Relaxed crystal structures

FeSbS (P21/c), relaxed in r2SCAN+rVV10:
{"group": "P2_1/c", "cell": {"a": 5.997, "b": 5.888, "c": 5.976, "beta": 112.28}, "sites": [["Fe", "4e", 0.3013, 0.017, 0.3028], ["Sb", "4e", 0.1473, 0.6322, 0.3694], ["S", "4e", 0.3582, 0.3626, 0.1714]]}

FeSbS (P21/c), relaxed in rev-vdW-DF2:
{"group": "P2_1/c", "cell": {"a": 6.04, "b": 5.906, "c": 6.021, "beta": 112.72}, "sites": [["Fe", "4e", 0.302, 0.0175, 0.3024], ["Sb", "4e", 0.1471, 0.6336, 0.3688], ["S", "4e", 0.3582, 0.3606, 0.1699]]}

K6FeSb5S12 (C2), relaxed in r2SCAN+rVV10:
{"group": "C2", "cell": {"a": 8.704, "b": 8.997, "c": 20.318, "beta": 121.56}, "sites": [["Fe", "2a", 0, -0.0058, 0], ["Sb", "4c", 0.0011, 0.9033, 0.1608], ["Sb", "4c", 0.0139, 0.106, 0.3353], ["Sb", "2b", 0, 0.9176, 0.5], ["K", "2a", 0, 0.5749, 0], ["K", "4c", -0.0068, 0.3567, 0.1658], ["K", "4c", 0.0067, 0.6598, 0.3243], ["K", "2b", 0, 0.3752, 0.5], ["S", "4c", 0.8012, 0.8557, 0.014], ["S", "4c", 0.167, 0.0836, 0.1276], ["S", "4c", 0.7966, 0.0683, 0.1729], ["S", "4c", 0.2257, 0.946, 0.3268], ["S", "4c", 0.8033, 0.9342, 0.3413], ["S", "4c", 0.2062, 0.0913, 0.4923]]}

K6FeSb5S12 (C2), relaxed in r2SCAN+rVV10:
{"group": "I2", "cell": {"a": 7.727, "b": 9.109, "c": 20.37, "beta": 107.11}, "sites": [["Fe", "2a", 0, -0.0147, 0], ["Sb", "4c", 1.0093, 0.0874, 0.1614], ["Sb", "4c", 0.9905, 0.9075, 0.3303], ["Sb", "2b", 0, 0.0876, 0.5], ["K", "2a", 0, 0.3839, 0], ["K", "4c", 0.0032, 0.637, 0.1682], ["K", "4c", -0.0034, 0.3616, 0.3402], ["K", "2b", 0, 0.635, 0.5], ["S", "4c", 0.2138, 0.1121, 0.0798], ["S", "4c", 0.8331, 0.9078, 0.0739], ["S", "4c", 0.21, 0.921, 0.2409], ["S", "4c", 0.7886, 0.0788, 0.2526], ["S", "4c", 0.1978, 0.0772, 0.4079], ["S", "4c", 0.7939, 0.9171, 0.4221]]}

Sr4Sb2S (I-42d), relaxed in r2SCAN+rVV10:
{"group": "I-42d", "cell": {"a": 9.638, "c": 9.882}, "sites": [["Sr", "16e", 0.0701, 0.3102, 0.9452], ["Sb", "8d", 0.3729, 0.25, 0.125], ["S", "4a", 0, 0, 0]]}

K6MnSb5S12 (C2), relaxed in r2SCAN+rVV10:
{"group": "C2", "cell": {"a": 8.812, "b": 8.943, "c": 20.359, "beta": 122}, "sites": [["Mn", "2a", 0, 0.025, 0], ["Sb", "4c", -0.0191, 0.9078, 0.1582], ["Sb", "4c", 0.0145, 0.104, 0.3367], ["Sb", "2b", 0, 0.9069, 0.5], ["K", "2a", 0, 0.6324, 0], ["K", "4c", 1.0029, 0.3605, 0.1658], ["K", "4c", 0.0068, 0.6502, 0.3246], ["K", "2b", 0, 0.3668, 0.5], ["S", "4c", 0.7801, 0.9105, 0.0094], ["S", "4c", 0.1719, 0.0732, 0.1334], ["S", "4c", 0.7949, 0.0841, 0.1749], ["S", "4c", 0.2174, 0.9415, 0.324], ["S", "4c", 0.8065, 0.9288, 0.341], ["S", "4c", 0.2078, 0.0798, 0.4945]]}

K8FeSb7S16 (C2), relaxed in r2SCAN+rVV10:
{"group": "I2", "cell": {"a": 11.74, "b": 9.074, "c": 27.252, "beta": 140.82}, "sites": [["Fe", "2a", 0, 0.9864, 0], ["Sb", "4c", 0.0048, 0.0873, 0.1212], ["Sb", "4c", 0.9832, 0.9069, 0.2433], ["Sb", "4c", -0.004, 0.0915, 0.3726], ["Sb", "2b", 0, 0.905, 0.5], ["K", "2a", 0, 0.3888, 0], ["K", "4c", 0.0057, 0.637, 0.1271], ["K", "4c", 1.0039, 0.3621, 0.2517], ["K", "4c", 0.0052, 0.6367, 0.3781], ["K", "2b", 0, 0.3509, 0.5], ["S", "4c", 0.2105, 0.1144, 0.113], ["S", "4c", 0.8339, 0.9058, 0.0131], ["S", "4c", 0.2032, 0.9233, 0.232], ["S", "4c", 0.7814, 0.0767, 0.1342], ["S", "4c", 0.191, 0.0774, 0.3531], ["S", "4c", 0.7905, 0.9177, 0.2642], ["S", "4c", 0.2036, 0.9241, 0.4834], ["S", "4c", 0.7919, 0.0746, 0.3901]]}

K4FeSb3S8 (P-1), relaxed in r2SCAN+rVV10:
{"group": "P-1", "cell": {"a": 10.592, "b": 9.345, "c": 11.724, "alpha": 91.14, "beta": 115.41, "gamma": 63.08}, "sites": [["Fe", "2i", 0.1164, 0.9444, 0.956], ["Sb", "2i", 0.3525, 0.7338, 0.8258], ["Sb", "2i", 0.5972, 0.7893, 0.6785], ["Sb", "2i", 0.8693, 0.4764, 0.5615], ["K", "2i", 0.1263, 0.5447, 0.9422], ["K", "2i", 0.3897, 0.167, 0.8166], ["K", "2i", 0.6272, 0.3286, 0.6849], ["K", "2i", 0.8852, 0.9083, 0.5885], ["S", "2i", 0.8922, 0.9211, 0.8854], ["S", "2i", 0.3522, 0.7005, 0.0433], ["S", "2i", 0.1317, 0.0237, 0.7778], ["S", "2i", 0.5742, 0.7874, 0.9063], ["S", "2i", 0.3749, 0.7349, 0.581], ["S", "2i", 0.8255, 0.5107, 0.7731], ["S", "2i", 0.6486, 0.7596, 0.4655], ["S", "2i", 0.0978, 0.5229, 0.6633]]}

Rb8FeSb7S16 (C2), relaxed in r2SCAN+rVV10:
{"group": "I2", "cell": {"a": 11.993, "b": 9.698, "c": 27.158, "beta": 140.13}, "sites": [["Fe", "2a", 0, 0.9942, 0], ["Sb", "4c", 0.0023, 0.084, 0.1196], ["Sb", "4c", 0.9802, 0.915, 0.2415], ["Sb", "4c", 0.9927, 0.087, 0.371], ["Sb", "2b", 0, 0.9145, 0.5], ["Rb", "2a", 0, 0.3857, 0], ["Rb", "4c", 0.0063, 0.6464, 0.1285], ["Rb", "4c", 0.0084, 0.3584, 0.2544], ["Rb", "4c", 0.0077, 0.6462, 0.3801], ["Rb", "2b", 0, 0.3455, 0.5], ["S", "4c", 0.2043, 0.1129, 0.1121], ["S", "4c", 0.8405, 0.9132, 0.0135], ["S", "4c", 0.1954, 0.934, 0.23], ["S", "4c", 0.786, 0.0733, 0.1341], ["S", "4c", 0.1834, 0.0705, 0.351], ["S", "4c", 0.795, 0.9247, 0.2641], ["S", "4c", 0.1967, 0.9358, 0.4822], ["S", "4c", 0.7971, 0.0694, 0.3902]]}

RbSbS2 (C2/c), relaxed in r2SCAN+rVV10:
{"group": "C2/c", "cell": {"a": 9.08, "b": 9.447, "c": 6.857, "beta": 120.72}, "sites": [["Rb", "4e", 0, 0.6451, 0.25], ["Sb", "4e", 0, 0.0902, 0.25], ["S", "8f", 0.1967, 0.9313, 0.2155]]}

K8FeSb7S16 (P-1), relaxed in r2SCAN+rVV10:
{"group": "P-1", "cell": {"a": 11.727, "b": 9.086, "c": 27.021, "alpha": 88.82, "beta": 140.6, "gamma": 91.39}, "sites": [["Fe", "2i", 0.0137, 0.0012, 0.0578], ["Sb", "2i", 0.0086, 0.9061, 0.1787], ["Sb", "2i", 0.994, 0.0949, 0.3056], ["Sb", "2i", 1.0031, 0.9095, 0.4371], ["Sb", "2i", 0.5015, 0.5995, 0.5621], ["Sb", "2i", 0.4867, 0.4094, 0.6821], ["Sb", "2i", 0.4853, 0.5899, 0.8058], ["Sb", "2i", 0.4911, 0.4052, 0.9349], ["K", "2i", 0.0066, 0.5992, 0.0627], ["K", "2i", 0.0036, 0.3494, 0.1864], ["K", "2i", -0.0007, 0.6496, 0.3075], ["K", "2i", 0.0031, 0.3613, 0.4397], ["K", "2i", 0.4981, 0.1464, 0.5615], ["K", "2i", 0.5032, 0.871, 0.6949], ["K", "2i", 0.4984, 0.1317, 0.8162], ["K", "2i", 0.5256, 0.8509, 0.9413], ["S", "2i", 0.8337, 0.8642, 0.9479], ["S", "2i", 0.2157, 0.8737, 0.1722], ["S", "2i", 0.8452, 0.0837, 0.0684], ["S", "2i", 0.2097, 0.065, 0.2913], ["S", "2i", 0.7837, 0.9337, 0.1933], ["S", "2i", 0.2012, 0.9281, 0.418], ["S", "2i", 0.8023, 0.0832, 0.3267], ["S", "2i", 0.2073, 0.0762, 0.548], ["S", "2i", 0.7024, 0.4294, 0.6727], ["S", "2i", 0.291, 0.4315, 0.4521], ["S", "2i", 0.6884, 0.5802, 0.7911], ["S", "2i", 0.293, 0.5903, 0.5759], ["S", "2i", 0.6856, 0.4181, 0.9152], ["S", "2i", 0.2809, 0.4144, 0.6989], ["S", "2i", 0.7096, 0.5701, 0.0463], ["S", "2i", 0.2868, 0.5791, 0.8274]]}

K8FeSb7S16 (C2), relaxed in r2SCAN+rVV10:
{"group": "C2", "cell": {"a": 8.75, "b": 8.949, "c": 27.189, "beta": 121.72}, "sites": [["Fe", "2a", 0, 0.9859, 0], ["Sb", "4c", 0.0019, 0.8956, 0.1204], ["Sb", "4c", 0.0122, 0.1051, 0.2497], ["Sb", "4c", -0.0009, 0.9231, 0.3741], ["Sb", "2b", 0, 0.1173, 0.5], ["K", "2a", 0, 0.5636, 0], ["K", "4c", 0.9929, 0.3507, 0.1243], ["K", "4c", 0.0071, 0.6572, 0.2431], ["K", "4c", 0.0017, 0.3802, 0.3754], ["K", "2b", 0, 0.6644, 0.5], ["S", "4c", 0.8027, 0.8462, 0.0106], ["S", "4c", 0.166, 0.0771, 0.0953], ["S", "4c", 0.7961, 0.06, 0.1287], ["S", "4c", 0.2252, 0.9439, 0.2448], ["S", "4c", 0.8042, 0.933, 0.2556], ["S", "4c", 0.2029, 0.0965, 0.3667], ["S", "4c", 0.7941, 0.0959, 0.3801], ["S", "4c", 0.206, 0.9472, 0.4934]]}
